Relaxed structures: P-4m2 InGaAs2(112) [zincblende (110)] on F-43m InSb(110)

2 cells of InGaAs2(112) on 3 of InSb(110), with [11-1] along [1-1-2]; the film is strained by −3.2% and −3.9% in the plane and +2.6% along its normal. The learned potential PET-MAD placed the film on the substrate, for up to three pairs of terminations. DFT then relaxed up to 6 Å on each side of the interface, with the rest of the substrate held and the rest of the film rigid, and the same atoms of each slab alone.

The strained slab of P-4m2 InGaAs2(112) [zincblende (110)] alone (44 As, 22 Ga and 22 In atoms), relaxed in r2SCAN+rVV10:
88
Lattice="4.6157 6.5275 0 -9.2313 6.5275 0 0 0 35.84" pbc="T T F"
As -1.705 2.159 6.868
As -6.321 5.423 6.868
As 0.522 5.75 7.073
As -4.094 9.014 7.072
In 0.484 3.249 7.651
In -4.132 6.513 7.651
Ga 2.707 6.47 7.741
Ga -1.909 9.733 7.741
In -2.625 2.963 9.221
In -7.241 6.227 9.221
Ga -0.374 6.244 9.326
As -0.452 8.671 9.34
Ga -4.989 9.507 9.326
As -5.068 11.934 9.34
As -2.68 5.526 9.529
As -7.296 8.79 9.529
As 0.706 5.436 11.407
As -3.909 8.7 11.407
As -1.567 2.326 11.565
Ga 0.753 3.017 11.553
As -6.183 5.589 11.565
Ga -3.863 6.281 11.553
In 3.126 6.291 11.554
In -1.49 9.555 11.553
As -2.742 5.446 13.557
As -7.357 8.71 13.557
Ga -2.672 3.035 13.656
Ga -7.288 6.299 13.656
In -0.32 6.272 13.653
In -4.936 9.536 13.653
As -0.355 8.832 13.752
As -4.97 12.095 13.752
As -1.57 2.208 15.69
As -6.186 5.471 15.69
In 0.852 3.034 15.787
In -3.764 6.297 15.787
Ga 3.115 6.324 15.79
Ga -1.5 9.588 15.79
As 0.817 5.593 15.886
As -3.799 8.857 15.886
As -0.399 8.76 17.824
As -5.014 12.024 17.824
In -2.593 3.059 17.92
In -7.208 6.322 17.92
Ga -0.329 6.349 17.924
Ga -4.945 9.613 17.924
As -2.627 5.618 18.02
As -7.243 8.882 18.02
As 0.773 5.521 19.958
As -3.843 8.785 19.958
Ga 0.843 3.111 20.057
In 3.195 6.347 20.054
Ga -3.773 6.374 20.057
In -1.421 9.611 20.054
As -1.455 2.379 20.154
As -6.071 5.643 20.154
As -2.671 5.546 22.091
As -7.287 8.81 22.091
Ga -2.601 3.135 22.191
Ga -7.217 6.399 22.191
In -0.249 6.372 22.188
In -4.865 9.636 22.188
As -0.284 8.932 22.287
As -4.9 12.195 22.287
As -1.547 2.338 24.267
In 0.896 3.117 24.293
As -6.163 5.602 24.267
In -3.72 6.381 24.293
Ga 3.166 6.448 24.292
Ga -1.449 9.712 24.292
As 0.871 5.682 24.429
As -3.745 8.946 24.429
As -0.328 8.85 26.304
As -4.944 12.113 26.304
As -2.567 5.712 26.521
Ga -0.255 6.438 26.51
As -7.182 8.976 26.521
Ga -4.871 9.702 26.51
In -2.514 3.139 26.601
In -7.129 6.402 26.601
Ga 0.556 3.468 28.12
Ga -4.06 6.732 28.12
In 2.873 6.637 28.165
In -1.743 9.9 28.165
As 0.53 5.774 28.76
As -4.086 9.038 28.76
As -1.469 2.531 28.97
As -6.085 5.795 28.97
